Relaxed surfaces of ZrNbNi6 (Pmm2)

Miller indices refer to the conventional cell with roughly a = 5.1 Å, b = 4.3 Å, c = 4.6 Å. A slab's termination, or an adsorbate's site, needn't be the most stable one. Unless it was free, the lattice is the bulk crystal's, which may come from another functional.

A (211) slab (6 Nb, 36 Ni and 6 Zr atoms), relaxed in r2SCAN with the first 16 atoms held:
48
Lattice="6.231 0 0 -0.606 8.0665 0 0 0 25.3534" pbc="T T F"
Zr 2.228 1.745 11.466
Ni 0.547 3.754 11.496
Ni 5.164 5.692 11.537
Ni 3.36 7.764 11.468
Ni 5.816 1.415 11.74
Ni 0.886 7.286 11.804
Ni 4.305 3.336 11.905
Nb 2.618 5.295 11.868
Zr 5.041 7.428 13.449
Ni 3.966 1.37 13.479
Ni 2.351 3.309 13.52
Ni 0.547 5.38 13.451
Ni 2.398 7.098 13.723
Ni 4.305 4.902 13.787
Ni 1.492 0.952 13.888
Nb -0.195 2.912 13.85
Zr 1.658 6.459 7.506
Ni 5.18 2.376 7.6
Ni 3.393 4.437 7.599
Ni 0.514 0.432 7.675
Ni 5.255 6.141 7.8
Ni 0.876 3.977 7.877
Ni 4.339 0.055 7.982
Nb 2.642 2.024 7.973
Ni 2.351 0.008 9.502
Ni 0.563 2.073 9.508
Zr 5.047 4.126 9.484
Ni 3.331 6.147 9.504
Ni 4.29 1.626 9.837
Ni 2.392 3.794 9.75
Ni 0.904 5.729 9.899
Nb 5.435 7.647 9.864
Zr 2.236 5.074 15.426
Ni 0.53 7.027 15.413
Ni 5.769 0.952 15.542
Ni 3.995 2.969 15.453
Nb 3.219 0.543 15.846
Ni 1.446 2.55 15.781
Ni 5.825 4.658 15.756
Ni 4.326 6.627 15.855
Ni 1.147 0.561 17.337
Ni 3.927 4.64 17.371
Zr 5.661 2.657 17.527
Ni 2.322 6.678 17.518
Nb -0.208 6.255 17.641
Ni 4.85 0.151 17.711
Ni 2.996 2.26 17.656
Ni 1.514 4.3 17.67

A (010) slab (3 Nb, 18 Ni and 3 Zr atoms), relaxed in r2SCAN with the first 8 atoms held:
24
Lattice="4.6152 0 0 0 5.1586 0 0 0 25.4656" pbc="T T F"
Ni 1.339 0 11.686
Ni 3.913 1.355 11.686
Nb 1.636 2.579 11.686
Ni 3.913 3.804 11.686
Zr 3.009 0 13.779
Ni 0.739 1.308 13.779
Ni 3.175 2.579 13.779
Ni 0.739 3.851 13.779
Ni 1.494 0 7.51
Ni 3.861 1.248 7.528
Ni 3.861 3.911 7.528
Nb 1.605 2.579 7.597
Zr 3.012 0 9.604
Ni 0.751 1.319 9.593
Ni 3.166 2.579 9.565
Ni 0.751 3.84 9.593
Ni 1.373 0 15.888
Ni 3.89 1.327 15.877
Nb 1.634 2.579 15.859
Ni 3.89 3.832 15.877
Ni 0.772 1.382 17.873
Ni 3.072 2.579 17.921
Ni 0.772 3.777 17.873
Zr 3.029 0 17.989

A (012) slab (6 Nb, 36 Ni and 6 Zr atoms), relaxed in r2SCAN with the first 16 atoms held:
48
Lattice="5.1586 0 0 0 9.5603 0 0 0 25.7017" pbc="T T F"
Ni 0 8.519 11.542
Ni 1.355 3.61 11.775
Ni 3.804 3.61 11.775
Nb 2.579 8.376 11.802
Ni 1.308 1.082 12.027
Ni 3.851 1.082 12.027
Zr 0 5.88 11.994
Ni 2.579 5.8 12.139
Ni 0 2.625 13.563
Nb 2.579 2.481 13.823
Ni 1.355 7.276 13.796
Ni 3.804 7.276 13.796
Ni 1.308 4.748 14.047
Ni 3.851 4.748 14.047
Zr 0 9.546 14.015
Ni 2.579 9.466 14.16
Ni 0 1.193 7.689
Ni 1.359 5.83 7.827
Ni 3.8 5.83 7.827
Nb 2.579 1.012 7.875
Zr 0 8.138 7.856
Ni 1.285 3.303 8.001
Ni 3.873 3.303 8.001
Ni 2.579 7.942 8.181
Ni 0 4.875 9.53
Ni 1.33 9.472 9.715
Ni 3.828 9.472 9.715
Nb 2.579 4.702 9.765
Zr 0 2.245 9.978
Ni 1.278 6.996 10.023
Ni 3.881 6.996 10.023
Ni 2.579 2.101 10.103
Ni 0 6.33 15.631
Ni 1.353 1.38 15.764
Ni 3.806 1.38 15.764
Nb 2.579 6.117 15.87
Zr 0 3.687 16.041
Ni 1.302 8.438 16.084
Ni 3.857 8.438 16.084
Ni 2.579 3.536 16.231
Ni 0 0.455 17.56
Nb 2.579 0.285 17.754
Ni 1.353 5.081 17.819
Ni 3.805 5.081 17.819
Ni 1.271 2.486 18
Ni 3.888 2.486 18
Ni 2.579 7.266 18.063
Zr 0 7.389 18.079

A (201) slab (5 Nb, 30 Ni and 5 Zr atoms), relaxed in r2SCAN with the first 16 atoms held:
40
Lattice="4.1862 0 0 0 10.5741 0 0 0 24.9017" pbc="T T F"
Ni 0 1.513 10.647
Ni 0 4.036 10.6
Zr 0 6.655 10.566
Ni 0 9.34 10.569
Ni 2.093 9.226 12.003
Ni 2.093 1.56 12.076
Nb 2.093 4.198 12.148
Ni 2.093 6.783 12.19
Zr 0 0.11 12.818
Ni 0 2.795 12.82
Ni 0 5.542 12.899
Ni 0 8.064 12.852
Ni 2.093 2.681 14.255
Ni 2.093 5.589 14.328
Ni 2.093 0.238 14.442
Nb 2.093 8.227 14.399
Ni 2.093 1.175 7.623
Ni 2.093 4.088 7.766
Nb 2.093 6.693 7.811
Ni 2.093 9.314 7.814
Zr 0 2.609 8.269
Ni 0 5.343 8.34
Ni 0 8.099 8.34
Ni 0 10.533 8.303
Ni 2.093 5.253 9.804
Nb 2.093 0.177 9.876
Ni 2.093 2.77 9.942
Ni 2.093 8.045 9.87
Ni 0 1.533 15.01
Zr 0 4.13 15.118
Ni 0 6.875 15.067
Ni 0 9.526 15.177
Ni 2.093 6.683 16.529
Nb 2.093 1.714 16.6
Ni 2.093 9.615 16.584
Ni 2.093 4.254 16.833
Ni 0 0.364 17.13
Ni 0 5.51 17.19
Zr 0 8.173 17.304
Ni 0 2.955 17.407

A (001) slab (3 Nb, 18 Ni and 3 Zr atoms), relaxed in r2SCAN with the first 8 atoms held:
24
Lattice="4.1862 0 0 0 5.1586 0 0 0 27.4048" pbc="T T F"
Ni 0 1.308 12.115
Ni 0 3.851 12.115
Ni 2.093 0 12.716
Nb 2.093 2.579 13.013
Zr 0 0 14.385
Ni 0 2.579 14.551
Ni 2.093 1.355 15.29
Ni 2.093 3.804 15.29
Ni 0 1.301 7.55
Ni 0 3.858 7.55
Ni 2.093 0 8.043
Nb 2.093 2.579 8.436
Zr 0 0 9.721
Ni 0 2.579 9.953
Ni 2.093 1.358 10.681
Ni 2.093 3.8 10.681
Ni 0 1.299 16.724
Ni 0 3.86 16.724
Ni 2.093 0 17.325
Nb 2.093 2.579 17.658
Zr 0 0 18.993
Ni 0 2.579 19.187
Ni 2.093 1.359 19.813
Ni 2.093 3.799 19.813

A (011) slab (4 Nb, 24 Ni and 4 Zr atoms), relaxed in r2SCAN with the first 12 atoms held:
32
Lattice="5.1586 0 0 0 6.231 0 0 0 26.8206" pbc="T T F"
Zr 0 3.397 11.544
Ni 2.579 3.274 11.655
Ni 0 6.04 11.972
Nb 2.579 5.82 12.172
Ni 1.308 1.66 13.119
Ni 3.851 1.66 13.119
Ni 1.355 4.133 13.701
Ni 3.804 4.133 13.701
Zr 0 6.209 14.644
Ni 2.579 6.086 14.756
Ni 0 2.621 15.073
Nb 2.579 2.401 15.272
Ni 1.327 4.699 7.693
Ni 3.831 4.699 7.693
Zr 0 0.674 8.359
Ni 2.579 0.341 8.616
Ni 0 3.164 8.942
Nb 2.579 2.953 9.087
Ni 1.29 5.082 10.072
Ni 3.869 5.082 10.072
Ni 1.323 1.315 10.541
Ni 3.836 1.315 10.541
Ni 1.313 4.473 16.242
Ni 3.846 4.473 16.242
Ni 1.336 0.77 16.735
Ni 3.823 0.77 16.735
Zr 0 2.88 17.846
Ni 2.579 2.691 17.879
Ni 0 5.519 18.116
Nb 2.579 5.222 18.255
Ni 1.319 0.988 19.148
Ni 3.839 0.988 19.148

A (111) slab (4 Nb, 24 Ni and 4 Zr atoms), relaxed in r2SCAN with the first 12 atoms held:
32
Lattice="6.231 0 0 2.8125 6.0187 0 0 0 25.1556" pbc="T T F"
Nb 3.224 3.67 10.873
Ni 1.153 2.092 11.03
Ni 4.91 1.832 11.554
Zr 2.834 0.185 11.664
Ni 3.004 5.983 12.031
Ni 7.384 4.272 12.34
Ni 4.91 3.931 12.815
Ni 2.957 2.338 13.088
Nb 6.642 2.072 13.531
Ni 4.571 0.494 13.688
Ni 2.098 0.235 14.211
Zr 2.834 4.606 14.321
Ni 1.501 1.019 7.676
Ni 8.64 5.45 7.878
Nb 6.08 5.306 8.334
Ni 3.938 3.741 8.511
Ni 7.747 3.398 8.849
Zr 5.616 1.784 8.929
Ni 3.054 1.545 9.366
Ni 3.967 5.901 9.744
Ni 7.725 5.555 10.155
Ni 5.779 3.929 10.376
Ni 6.422 4.36 14.764
Ni 4.589 2.64 15.014
Ni 2.026 2.371 15.43
Ni 6.344 0.778 15.802
Nb 3.827 0.494 16.147
Ni 4.528 4.878 16.342
Ni 8.31 4.662 16.722
Zr 6.221 3.025 17.011
Ni 3.539 2.802 17.234
Ni 1.844 1.041 17.425

A (013) slab (8 Nb, 48 Ni and 8 Zr atoms), relaxed in r2SCAN with the first 24 atoms held:
64
Lattice="5.1586 0 0 0 13.3799 0 0 0 26.109" pbc="T T F"
Zr 0 6.821 11.233
Ni 1.355 4.544 11.36
Ni 3.804 4.544 11.36
Ni 2.579 6.764 11.389
Ni 0 13.291 11.832
Ni 1.308 2.083 11.99
Ni 3.851 2.083 11.99
Nb 2.579 13.188 12.111
Zr 0 10.75 12.677
Ni 1.355 8.474 12.804
Ni 3.804 8.474 12.804
Ni 2.579 10.693 12.833
Ni 0 3.84 13.276
Ni 1.308 6.012 13.434
Ni 3.851 6.012 13.434
Nb 2.579 3.738 13.555
Zr 0 1.3 14.121
Ni 1.355 12.403 14.248
Ni 3.804 12.403 14.248
Ni 2.579 1.242 14.277
Ni 0 7.77 14.72
Ni 1.308 9.941 14.878
Ni 3.851 9.941 14.878
Nb 2.579 7.667 14.999
Ni 0 1.506 7.714
Ni 1.285 3.619 7.761
Ni 3.874 3.619 7.761
Nb 2.579 1.349 7.916
Zr 0 12.331 8.252
Ni 1.36 10.068 8.568
Ni 3.799 10.068 8.568
Ni 2.579 12.208 8.605
Ni 0 5.477 8.899
Ni 1.278 7.618 9.105
Ni 3.88 7.618 9.105
Nb 2.579 5.349 9.246
Zr 0 2.929 9.819
Ni 1.325 0.57 9.888
Ni 3.834 0.57 9.888
Ni 2.579 2.813 9.931
Ni 0 9.374 10.406
Ni 1.279 11.548 10.569
Ni 3.879 11.548 10.569
Nb 2.579 9.246 10.651
Ni 1.353 2.947 15.629
Ni 3.806 2.947 15.629
Zr 0 5.256 15.561
Ni 2.579 5.144 15.746
Ni 0 11.724 16.221
Ni 1.299 0.531 16.323
Ni 3.859 0.531 16.323
Nb 2.579 11.591 16.41
Zr 0 9.132 17.03
Ni 1.37 6.854 17.111
Ni 3.788 6.854 17.111
Ni 2.579 9.086 17.188
Ni 0 2.318 17.546
Ni 1.27 4.383 17.677
Ni 3.888 4.383 17.677
Nb 2.579 2.184 17.762
Ni 1.351 10.958 18.437
Ni 3.808 10.958 18.437
Ni 2.579 13.089 18.441
Zr 0 13.249 18.455

A (102) slab (5 Nb, 30 Ni and 5 Zr atoms), relaxed in r2SCAN with the first 14 atoms held:
40
Lattice="4.1862 0 0 0 11.3024 0 0 0 24.9098" pbc="T T F"
Ni 2.093 4.719 10.78
Ni 0 7.586 11.076
Ni 2.093 9.025 11.09
Ni 0 0.826 11.713
Ni 2.093 2.246 11.887
Ni 0 5.264 12.115
Nb 2.093 6.792 12.415
Zr 0 9.707 12.615
Ni 2.093 0.01 12.887
Ni 0 2.877 13.183
Ni 2.093 4.316 13.197
Ni 0 7.42 13.819
Ni 2.093 8.839 13.993
Ni 0 0.555 14.221
Ni 0 10.322 7.721
Ni 2.093 0.303 7.877
Ni 0 3.416 8.019
Nb 2.093 4.807 8.389
Zr 0 7.899 8.383
Ni 2.093 9.373 8.7
Ni 0 1.098 8.891
Ni 2.093 2.441 8.947
Ni 0 5.577 9.543
Ni 2.093 6.966 9.704
Ni 0 9.97 10.059
Nb 2.093 0.193 10.283
Zr 0 3.119 10.511
Nb 2.093 2.079 14.533
Zr 0 4.977 14.729
Ni 2.093 6.564 14.915
Ni 0 9.488 15.33
Ni 2.093 10.891 15.378
Ni 0 2.701 16.005
Ni 2.093 4.061 16.177
Ni 0 7.169 16.323
Nb 2.093 8.524 16.46
Zr 0 0.295 16.759
Ni 2.093 1.827 16.964
Ni 0 4.89 17.18
Ni 2.093 6.209 17.267

A (100) slab (3 Nb, 18 Ni and 3 Zr atoms), relaxed in r2SCAN with the first 8 atoms held:
24
Lattice="4.1862 0 0 0 4.6152 0 0 0 29.1682" pbc="T T F"
Ni 0 0.739 12.659
Ni 2.093 3.913 12.706
Nb 2.093 1.636 13.93
Ni 0 3.175 13.93
Ni 0 0.739 15.202
Ni 2.093 3.913 15.155
Ni 2.093 1.339 16.51
Zr 0 3.009 16.51
Ni 2.093 3.999 7.64
Ni 0 0.764 7.738
Ni 0 3.167 8.614
Nb 2.093 1.678 8.818
Ni 2.093 3.948 10.016
Ni 0 0.74 10.13
Zr 0 3.015 11.317
Ni 2.093 1.37 11.375
Ni 0 0.735 17.806
Ni 2.093 3.917 17.861
Nb 2.093 1.642 19.111
Ni 0 3.18 19.118
Ni 2.093 3.912 20.339
Ni 0 0.749 20.359
Ni 2.093 1.389 21.546
Zr 0 3.022 21.608

A (221) slab (7 Nb, 42 Ni and 7 Zr atoms), relaxed in r2SCAN with the first 24 atoms held:
56
Lattice="6.6435 0 0 -2.6379 9.7861 0 0 0 24.8078" pbc="T T F"
Ni 2.687 0.357 10.566
Ni -1.003 7.431 10.616
Ni 3.739 2.566 10.693
Nb 4.689 4.97 10.665
Ni 0.352 1.189 11.122
Zr 1.368 3.675 11.121
Ni 2.383 6.09 11.144
Ni 3.37 8.411 11.176
Ni 5.64 3.078 12.149
Ni 0.049 5.79 12.099
Nb 4.689 0.616 12.198
Ni 1.101 7.999 12.226
Ni 2.383 1.736 12.677
Ni 3.37 4.058 12.709
Ni 4.358 6.622 12.655
Zr -1.27 9.108 12.654
Ni 0.049 1.436 13.632
Nb 2.052 6.049 13.731
Ni 3.002 8.511 13.682
Ni 1.101 3.645 13.759
Ni 4.358 2.269 14.188
Zr -1.27 4.755 14.187
Ni -0.255 7.169 14.21
Ni 0.733 9.491 14.242
Ni 1.679 6.371 7.737
Ni 2.695 8.95 7.662
Ni -0.221 1.458 7.758
Nb 0.668 3.933 7.787
Zr 4.037 2.517 8.028
Ni 2.979 0.076 8.139
Ni -0.638 7.284 8.149
Ni 5.044 4.992 8.205
Ni 1.728 2.071 9.024
Ni 2.703 4.612 8.972
Ni 3.742 6.887 9.045
Nb -1.938 9.292 9.117
Ni 5.02 0.678 9.611
Ni -0.65 3.004 9.622
Ni 0.358 5.529 9.63
Zr 1.355 8.03 9.621
Nb 2.058 1.705 15.232
Ni 3.008 4.231 15.209
Ni 4.033 6.822 15.185
Ni -1.578 9.094 15.233
Zr 5.357 0.442 15.79
Ni -0.328 2.848 15.789
Ni 1.714 7.666 15.806
Ni 0.755 5.183 15.856
Nb -0.612 7.198 16.645
Ni 3.984 2.543 16.659
Ni 5.1 4.781 16.695
Ni 0.316 9.559 16.718
Ni 1.67 3.297 17.04
Ni 3.837 8.246 17.134
Ni 0.875 0.894 17.208
Zr 2.798 5.8 17.223

A (212) slab (7 Nb, 42 Ni and 7 Zr atoms), relaxed in r2SCAN with the first 20 atoms held:
56
Lattice="6.9218 0 0 3.0773 9.0515 0 0 0 26.0549" pbc="T T F"
Ni 2.952 7.994 11.253
Nb 4.676 3.384 11.458
Zr 8.76 5.585 11.609
Ni 3.65 1.013 11.723
Ni 7.147 7.609 12.192
Ni 2.245 3.05 12.272
Ni 1.249 0.718 12.441
Ni 6.222 5.252 12.419
Ni 6.796 2.815 12.844
Nb 4.676 7.257 13.049
Zr 5.683 0.406 13.199
Ni 3.65 4.885 13.314
Ni 4.07 2.429 13.783
Ni 9.167 6.922 13.863
Ni 3.145 0.073 14.01
Ni 8.171 4.59 14.032
Ni 6.796 6.687 14.435
Nb 1.599 2.077 14.639
Zr 5.683 4.278 14.79
Ni 3.65 8.757 14.905
Ni 5.289 0.453 7.736
Ni 2.311 2.626 7.82
Ni 7.409 7.245 7.854
Ni 2.888 0.175 8.2
Nb 7.82 4.679 8.418
Zr 4.848 6.838 8.431
Ni 6.705 2.314 8.548
Ni 3.371 8.926 9.016
Ni 5.405 4.327 9.123
Ni 4.342 2.134 9.18
Ni 2.376 6.592 9.26
Ni 3.036 4.204 9.517
Nb 7.742 8.605 9.878
Zr 1.838 1.74 10.028
Ni 6.707 6.183 10.119
Ni 7.189 3.741 10.625
Ni 5.307 8.198 10.656
Ni 6.209 1.392 10.842
Ni 4.328 5.897 10.815
Ni 6.065 1.752 15.421
Ni 4.118 6.312 15.356
Ni 3.107 3.926 15.597
Ni 8.13 8.485 15.574
Ni 3.672 1.49 16.067
Nb 8.53 5.907 16.197
Zr 5.728 8.079 16.55
Ni 7.403 3.485 16.65
Ni 1.019 1.081 16.904
Ni 6.029 5.51 17.079
Ni 3.136 7.815 17.083
Ni 4.99 3.284 17.164
Nb 5.573 0.768 17.579
Ni 3.648 5.379 17.577
Zr 2.558 2.962 17.903
Ni 7.798 7.423 17.977
Ni 8.058 5.076 18.375
